Relaxed structures: Pm-3n Nb3Au(100) on P63/mmc Nb2GaC(0001)

3 cells of Nb3Au(100) on 10 of Nb2GaC(0001), with [010] along [1-100]; the film is strained by +4.1% and +0.1% in the plane and −1.2% along its normal. The learned potential PET-MAD placed the film on the substrate, for up to three pairs of terminations. DFT then relaxed up to 6 Å on each side of the interface, with the rest of the substrate held and the rest of the film rigid, and the same atoms of each slab alone.

The interface (15 Au, 20 C, 20 Ga and 85 Nb atoms), relaxed in r2SCAN+rVV10:
140
Lattice="0 5.4146 0 -15.6308 0 0 0 0 38.4" pbc="T T F"
Ga -15.627 1.801 6.744
Ga -12.501 1.801 6.744
Ga -9.375 1.801 6.744
Ga -6.249 1.801 6.744
Ga -3.123 1.801 6.744
Ga -14.064 4.508 6.744
Ga -10.938 4.508 6.744
Ga -7.812 4.508 6.744
Ga -4.686 4.508 6.744
Ga -1.56 4.508 6.744
Nb -14.07 0.902 8.845
Nb -10.944 0.902 8.845
Nb -7.817 0.902 8.845
Nb -4.691 0.902 8.845
Nb -1.565 0.902 8.845
Nb -12.507 3.61 8.845
Nb -9.38 3.61 8.845
Nb -6.254 3.61 8.845
Nb -3.128 3.61 8.845
Nb -0.002 3.61 8.845
C -12.508 0 10.07
C -9.382 0 10.07
C -6.256 0 10.07
C -3.129 0 10.07
C -0.003 0 10.07
C -14.071 2.707 10.07
C -10.945 2.707 10.07
C -7.819 2.707 10.07
C -4.692 2.707 10.07
C -1.566 2.707 10.07
Nb -12.507 1.805 11.295
Nb -9.381 1.805 11.295
Nb -6.255 1.805 11.295
Nb -3.129 1.805 11.295
Nb -0.003 1.805 11.295
Nb -14.07 4.512 11.295
Nb -10.944 4.512 11.295
Nb -7.818 4.512 11.295
Nb -4.692 4.512 11.295
Nb -1.566 4.512 11.295
Ga -14.068 0.902 13.457
Ga -10.941 0.902 13.457
Ga -7.815 0.902 13.457
Ga -4.689 0.902 13.457
Ga -1.563 0.902 13.457
Ga -12.505 3.61 13.457
Ga -9.378 3.61 13.457
Ga -6.252 3.61 13.457
Ga -3.126 3.61 13.457
Ga 0 3.61 13.457
Nb -12.515 1.811 15.61
Nb -9.37 1.788 15.594
Nb -6.245 1.788 15.628
Nb -3.127 1.813 15.648
Nb -14.074 4.529 15.619
Nb -10.934 4.504 15.585
Nb -7.811 4.5 15.608
Nb -4.686 4.516 15.634
Nb -1.562 4.508 15.642
Nb -15.627 1.824 15.656
C -12.509 0.012 16.821
C -10.919 2.704 16.811
C -7.831 2.685 16.849
C -9.379 5.366 16.833
C -15.615 0.007 16.858
C -6.256 0.002 16.869
C -14.054 2.724 16.866
C -4.696 2.704 16.879
C -1.559 2.75 16.884
C -3.131 5.404 16.868
Nb -10.928 0.87 18.022
Nb -1.561 0.923 18.037
Nb -12.462 3.626 18.011
Nb -6.281 3.591 18.04
Nb -7.86 0.848 18.09
Nb -14.038 0.919 18.11
Nb -4.691 0.889 18.126
Nb -15.584 3.65 18.122
Nb -9.387 3.55 18.081
Nb -3.157 3.61 18.131
Au -6.554 1.944 20.318
Au -11.885 2.138 20.295
Au -1.41 2.557 20.336
Nb -10.556 4.815 20.432
Nb -13.194 4.894 20.428
Nb -7.875 4.635 20.474
Nb -5.25 4.73 20.453
Nb -2.679 5.181 20.483
Nb -0.136 5.267 20.517
Nb -9.224 2.128 21.299
Nb -3.988 2.246 21.365
Nb -14.441 2.326 21.403
Nb -1.433 1.003 22.849
Nb -6.601 3.477 22.822
Nb -11.858 3.555 22.849
Nb -6.643 0.807 22.942
Nb -11.765 0.871 22.89
Au -9.219 4.833 22.924
Au -4.011 4.944 22.941
Au -14.415 5.046 22.948
Nb -1.373 3.675 22.981
Nb -9.219 2.148 24.049
Nb -4.008 2.238 24.075
Nb -14.427 2.297 24.085
Au -11.823 2.242 25.44
Au -6.612 2.242 25.44
Au -1.402 2.242 25.44
Nb -13.107 4.948 25.44
Nb -10.533 4.949 25.442
Nb -7.897 4.948 25.44
Nb -5.322 4.949 25.442
Nb -2.687 4.948 25.44
Nb -0.112 4.949 25.442
Nb -14.429 2.244 26.738
Nb -9.219 2.244 26.738
Nb -4.008 2.244 26.738
Nb -11.822 0.879 28.049
Nb -6.612 0.879 28.049
Nb -1.402 0.879 28.049
Au -14.425 4.946 27.982
Au -9.215 4.946 27.982
Au -4.005 4.946 27.982
Nb -11.821 3.604 28.055
Nb -6.611 3.604 28.055
Nb -1.4 3.604 28.055
Nb -14.418 2.235 29.283
Nb -9.208 2.235 29.283
Nb -3.997 2.235 29.283
Nb -13.145 4.947 30.498
Nb -10.485 4.945 30.503
Nb -7.935 4.947 30.498
Nb -5.275 4.945 30.503
Nb -2.725 4.947 30.498
Nb -0.065 4.945 30.503
Au -11.815 2.238 30.695
Au -6.604 2.238 30.695
Au -1.394 2.238 30.695
Nb -14.425 2.234 31.691
Nb -9.215 2.234 31.691
Nb -4.004 2.234 31.691

The strained slab of Pm-3n Nb3Au(100) alone (15 Au and 45 Nb atoms), relaxed in r2SCAN+rVV10:
60
Lattice="0 5.4146 0 -15.6308 0 0 0 0 25.6" pbc="T T F"
Au -11.802 2.208 7.121
Au -6.592 2.208 7.121
Au -1.382 2.208 7.121
Nb -13.086 4.918 7.246
Nb -10.523 4.92 7.246
Nb -7.875 4.918 7.246
Nb -5.313 4.92 7.246
Nb -2.665 4.918 7.246
Nb -0.103 4.92 7.246
Nb -14.408 2.24 8.321
Nb -9.198 2.24 8.321
Nb -3.988 2.24 8.321
Nb -11.807 0.852 9.641
Nb -6.597 0.852 9.641
Nb -1.387 0.852 9.641
Nb -11.807 3.616 9.632
Nb -6.597 3.616 9.632
Nb -1.387 3.616 9.632
Au -14.413 4.945 9.711
Au -9.203 4.945 9.711
Au -3.992 4.945 9.711
Nb -14.412 2.236 10.882
Nb -9.202 2.236 10.882
Nb -3.992 2.236 10.882
Au -11.808 2.237 12.198
Au -6.597 2.237 12.198
Au -1.387 2.237 12.198
Nb -13.092 4.942 12.198
Nb -10.518 4.944 12.2
Nb -7.882 4.942 12.198
Nb -5.308 4.944 12.2
Nb -2.672 4.942 12.198
Nb -0.097 4.944 12.2
Nb -14.414 2.239 13.496
Nb -9.204 2.239 13.496
Nb -3.994 2.239 13.496
Au -14.41 4.941 14.74
Au -9.2 4.941 14.74
Au -3.99 4.941 14.74
Nb -11.807 0.874 14.807
Nb -6.597 0.874 14.807
Nb -1.387 0.874 14.807
Nb -11.806 3.598 14.813
Nb -6.596 3.598 14.813
Nb -1.385 3.598 14.813
Nb -14.403 2.23 16.041
Nb -9.193 2.23 16.041
Nb -3.982 2.23 16.041
Nb -13.13 4.942 17.256
Nb -10.47 4.939 17.261
Nb -7.92 4.942 17.256
Nb -5.26 4.939 17.261
Nb -2.71 4.942 17.256
Nb -0.05 4.939 17.261
Au -11.8 2.232 17.453
Au -6.589 2.232 17.453
Au -1.379 2.232 17.453
Nb -14.41 2.229 18.449
Nb -9.2 2.229 18.449
Nb -3.99 2.229 18.449

The interface (15 Au, 20 C, 20 Ga and 85 Nb atoms), relaxed in r2SCAN+rVV10:
140
Lattice="0 5.4146 0 -15.6308 0 0 0 0 38.4" pbc="T T F"
Ga -15.627 1.801 6.975
Ga -12.501 1.801 6.975
Ga -9.375 1.801 6.975
Ga -6.249 1.801 6.975
Ga -3.123 1.801 6.975
Ga -14.064 4.508 6.975
Ga -10.938 4.508 6.975
Ga -7.812 4.508 6.975
Ga -4.686 4.508 6.975
Ga -1.56 4.508 6.975
Nb -14.07 0.902 9.077
Nb -10.944 0.902 9.077
Nb -7.817 0.902 9.077
Nb -4.691 0.902 9.077
Nb -1.565 0.902 9.077
Nb -12.507 3.61 9.077
Nb -9.38 3.61 9.077
Nb -6.254 3.61 9.077
Nb -3.128 3.61 9.077
Nb -0.002 3.61 9.077
C -12.508 0 10.301
C -9.382 0 10.301
C -6.256 0 10.301
C -3.129 0 10.301
C -0.003 0 10.301
C -14.071 2.707 10.301
C -10.945 2.707 10.301
C -7.819 2.707 10.301
C -4.692 2.707 10.301
C -1.566 2.707 10.301
Nb -12.507 1.805 11.526
Nb -9.381 1.805 11.526
Nb -6.255 1.805 11.526
Nb -3.129 1.805 11.526
Nb -0.003 1.805 11.526
Nb -14.07 4.512 11.526
Nb -10.944 4.512 11.526
Nb -7.818 4.512 11.526
Nb -4.692 4.512 11.526
Nb -1.566 4.512 11.526
Ga -14.068 0.902 13.688
Ga -10.941 0.902 13.688
Ga -7.815 0.902 13.688
Ga -4.689 0.902 13.688
Ga -1.563 0.902 13.688
Ga -12.505 3.61 13.688
Ga -9.378 3.61 13.688
Ga -6.252 3.61 13.688
Ga -3.126 3.61 13.688
Ga 0 3.61 13.688
Nb -12.489 1.823 15.843
Nb -6.274 1.824 15.841
Nb -14.091 4.503 15.831
Nb -4.671 4.503 15.829
Nb -9.38 1.81 15.895
Nb -3.095 1.826 15.859
Nb -0.035 1.825 15.861
Nb -10.918 4.494 15.867
Nb -7.842 4.494 15.867
Nb -1.565 4.513 15.869
C -12.476 5.357 17.019
C -6.286 5.357 17.019
C -10.939 2.749 17.146
C -7.821 2.748 17.146
C -14.101 2.765 17.072
C -4.66 2.766 17.068
C -9.38 5.4 17.125
C -3.111 5.402 17.074
C -0.02 5.403 17.077
C -1.566 2.721 17.156
Nb -13.996 0.923 18.119
Nb -4.763 0.923 18.111
Nb -11.007 0.911 18.292
Nb -7.755 0.909 18.294
Nb -12.554 3.626 18.341
Nb -6.206 3.626 18.343
Nb -1.568 0.881 18.384
Nb -3.102 3.624 18.415
Nb -0.033 3.623 18.416
Nb -9.378 3.606 18.458
Nb -14.887 0.813 20.304
Nb -3.898 0.811 20.302
Nb -9.391 0.902 20.355
Nb -11.989 2.21 21.049
Nb -6.801 2.21 21.052
Nb -11.949 4.911 21.058
Nb -6.841 4.91 21.058
Nb -1.578 2.227 21.24
Au -14.542 3.544 21.173
Au -4.247 3.541 21.166
Nb -1.578 4.886 21.183
Au -9.395 3.594 21.381
Nb -14.578 0.856 22.668
Nb -9.399 0.897 22.717
Nb -4.214 0.852 22.665
Au -1.581 0.839 23.841
Au -11.993 0.865 23.801
Au -6.801 0.857 23.8
Nb -13.29 3.564 23.79
Nb -5.501 3.557 23.789
Nb -2.874 3.556 23.777
Nb -0.289 3.553 23.779
Nb -10.745 3.571 23.865
Nb -8.046 3.563 23.863
Nb -14.595 0.854 25.203
Nb -9.395 0.851 25.208
Nb -4.202 0.855 25.203
Nb -12.005 2.212 26.401
Nb -6.795 2.212 26.401
Nb -1.585 2.212 26.401
Au -14.607 3.563 26.401
Au -9.397 3.563 26.401
Au -4.186 3.563 26.401
Nb -12.001 4.913 26.398
Nb -6.791 4.913 26.398
Nb -1.581 4.913 26.398
Nb -14.599 0.855 27.713
Nb -9.389 0.855 27.713
Nb -4.178 0.855 27.713
Au -11.991 0.845 28.897
Au -6.781 0.845 28.897
Au -1.571 0.845 28.897
Nb -13.278 3.554 28.969
Nb -10.714 3.556 28.968
Nb -8.068 3.554 28.969
Nb -5.504 3.556 28.968
Nb -2.858 3.554 28.969
Nb -0.293 3.556 28.968
Nb -14.593 0.851 30.362
Nb -9.383 0.851 30.362
Nb -4.173 0.851 30.362
Nb -11.994 2.145 31.362
Nb -6.783 2.145 31.362
Nb -1.573 2.145 31.362
Nb -11.999 4.981 31.362
Nb -6.789 4.981 31.362
Nb -1.579 4.981 31.362
Au -14.599 3.551 31.458
Au -9.389 3.551 31.458
Au -4.178 3.551 31.458

The strained slab of Pm-3n Nb3Au(100) alone (15 Au and 45 Nb atoms), relaxed in r2SCAN+rVV10:
60
Lattice="0 5.4146 0 -15.6308 0 0 0 0 25.6" pbc="T T F"
Nb -14.632 0.884 7.145
Nb -9.419 0.892 7.145
Nb -4.207 0.883 7.145
Au -14.631 3.594 8.073
Au -9.42 3.602 8.073
Au -4.21 3.594 8.074
Nb -12.023 2.193 8.345
Nb -6.818 2.193 8.344
Nb -1.605 2.192 8.345
Nb -12.029 5.01 8.345
Nb -6.812 5.01 8.345
Nb -1.605 5.008 8.346
Nb -14.633 0.89 9.533
Nb -9.422 0.893 9.533
Nb -4.212 0.889 9.533
Nb -13.289 3.601 10.763
Nb -10.763 3.601 10.764
Nb -8.079 3.602 10.764
Nb -5.553 3.6 10.764
Nb -2.869 3.602 10.764
Nb -0.343 3.601 10.764
Au -12.027 0.895 10.885
Au -6.817 0.895 10.885
Au -1.607 0.896 10.885
Nb -14.632 0.893 12.18
Nb -9.422 0.893 12.18
Nb -4.213 0.893 12.18
Nb -12.03 2.251 13.38
Nb -6.82 2.251 13.38
Nb -1.609 2.251 13.38
Au -14.632 3.602 13.381
Au -9.422 3.602 13.381
Au -4.211 3.602 13.381
Nb -12.026 4.952 13.377
Nb -6.816 4.952 13.377
Nb -1.606 4.952 13.377
Nb -14.624 0.894 14.692
Nb -9.414 0.894 14.692
Nb -4.203 0.894 14.692
Au -12.016 0.884 15.876
Au -6.806 0.884 15.876
Au -1.595 0.884 15.876
Nb -13.303 3.593 15.948
Nb -10.739 3.596 15.947
Nb -8.093 3.593 15.948
Nb -5.529 3.596 15.947
Nb -2.883 3.593 15.948
Nb -0.318 3.596 15.947
Nb -14.618 0.891 17.341
Nb -9.408 0.891 17.341
Nb -4.198 0.891 17.341
Nb -12.018 2.184 18.341
Nb -6.808 2.184 18.341
Nb -1.598 2.184 18.341
Nb -12.024 5.02 18.341
Nb -6.814 5.02 18.341
Nb -1.604 5.02 18.341
Au -14.624 3.59 18.437
Au -9.414 3.59 18.437
Au -4.203 3.59 18.437

The interface (15 Au, 20 C, 20 Ga and 85 Nb atoms), relaxed in r2SCAN+rVV10:
140
Lattice="0 5.4146 0 -15.6308 0 0 0 0 38.4" pbc="T T F"
Nb -15.628 1.804 7.311
Nb -12.502 1.804 7.311
Nb -9.376 1.804 7.311
Nb -6.25 1.804 7.311
Nb -3.123 1.804 7.311
Nb -14.065 4.512 7.311
Nb -10.939 4.512 7.311
Nb -7.813 4.512 7.311
Nb -4.686 4.512 7.311
Nb -1.56 4.512 7.311
C -14.065 2.706 8.474
C -10.939 2.706 8.474
C -7.813 2.706 8.474
C -4.686 2.706 8.474
C -1.56 2.706 8.474
C -15.628 5.413 8.474
C -12.502 5.413 8.474
C -9.376 5.413 8.474
C -6.25 5.413 8.474
C -3.123 5.413 8.474
Nb -14.064 0.903 9.684
Nb -10.938 0.903 9.684
Nb -7.811 0.903 9.684
Nb -4.685 0.903 9.684
Nb -1.559 0.903 9.684
Nb -15.627 3.61 9.684
Nb -12.501 3.61 9.684
Nb -9.375 3.61 9.684
Nb -6.248 3.61 9.684
Nb -3.122 3.61 9.684
Ga -12.505 1.805 11.847
Ga -9.378 1.805 11.847
Ga -6.252 1.805 11.847
Ga -3.126 1.805 11.847
Ga 0 1.805 11.847
Ga -14.068 4.512 11.847
Ga -10.941 4.512 11.847
Ga -7.815 4.512 11.847
Ga -4.689 4.512 11.847
Ga -1.563 4.512 11.847
Nb -14.043 0.899 13.998
Nb -10.93 0.914 14.022
Nb -7.835 0.921 14.011
Nb -4.717 0.908 13.976
Nb -1.555 0.893 13.989
Nb -15.618 3.618 13.983
Nb -12.488 3.606 14.007
Nb -9.383 3.613 14.018
Nb -6.272 3.618 13.994
Nb -3.129 3.63 13.969
C -12.48 0.014 15.239
C -9.378 0.008 15.248
C -6.284 0.035 15.22
C -14.046 2.694 15.229
C -7.823 2.719 15.243
C -4.723 2.719 15.195
C -1.559 2.731 15.167
C -15.623 5.386 15.224
C -3.125 5.397 15.211
C -10.934 2.713 15.257
Nb -3.15 1.824 16.32
Nb -0.003 1.794 16.372
Nb -14.023 4.512 16.428
Nb -4.734 4.538 16.402
Nb -12.482 1.795 16.511
Nb -9.372 1.826 16.515
Nb -6.27 1.813 16.499
Nb -1.554 4.447 16.492
Nb -10.943 4.532 16.474
Nb -7.802 4.538 16.456
Ga -1.679 2.099 18.469
Ga -3.261 3.858 18.54
Ga -9.333 0.007 18.586
Ga -14.422 0.768 18.588
Ga -4.266 0.806 18.562
Ga -15.443 3.632 18.594
Ga -10.587 3.005 18.767
Ga -8.036 2.98 18.753
Ga -13.068 3.216 18.791
Ga -5.557 3.18 18.78
Nb -11.845 0.507 19.412
Nb -6.812 0.455 19.423
Nb -1.437 0.008 19.774
Nb -9.312 1.655 20.859
Nb -4.103 1.796 21.046
Nb -14.49 4.52 20.976
Nb -4.111 4.542 20.996
Nb -14.383 1.776 21.095
Au -1.453 2.802 21.055
Au -6.713 3.146 21.05
Au -11.851 3.22 21.054
Nb -9.263 4.411 21.115
Nb -6.678 0.448 22.146
Nb -11.89 0.485 22.148
Nb -1.469 0.164 22.274
Au -9.285 0.497 23.526
Nb -13.194 3.046 23.538
Nb -5.369 3.055 23.536
Au -14.488 0.34 23.559
Au -4.083 0.378 23.555
Nb -2.796 3.097 23.568
Nb -0.136 3.07 23.565
Nb -10.568 3.176 23.562
Nb -8 3.176 23.56
Nb -11.877 0.382 24.863
Nb -6.69 0.388 24.857
Nb -1.468 0.42 24.888
Nb -14.496 1.754 26.11
Nb -9.286 1.754 26.11
Nb -4.076 1.754 26.11
Au -11.888 3.105 26.11
Au -6.678 3.105 26.11
Au -1.468 3.105 26.11
Nb -14.493 4.455 26.107
Nb -9.282 4.455 26.107
Nb -4.072 4.455 26.107
Nb -11.88 0.397 27.422
Nb -6.67 0.397 27.422
Nb -1.46 0.397 27.422
Au -14.482 0.388 28.606
Au -9.272 0.388 28.606
Au -4.062 0.388 28.606
Nb -13.205 3.099 28.676
Nb -10.56 3.096 28.677
Nb -7.995 3.099 28.676
Nb -5.349 3.096 28.677
Nb -2.785 3.099 28.676
Nb -0.139 3.096 28.677
Nb -11.874 0.394 30.071
Nb -6.664 0.394 30.071
Nb -1.454 0.394 30.071
Nb -14.485 1.687 31.071
Nb -9.275 1.687 31.071
Nb -4.064 1.687 31.071
Nb -14.491 4.523 31.071
Nb -9.281 4.523 31.071
Nb -4.07 4.523 31.071
Au -11.88 3.093 31.166
Au -6.67 3.093 31.166
Au -1.459 3.093 31.166
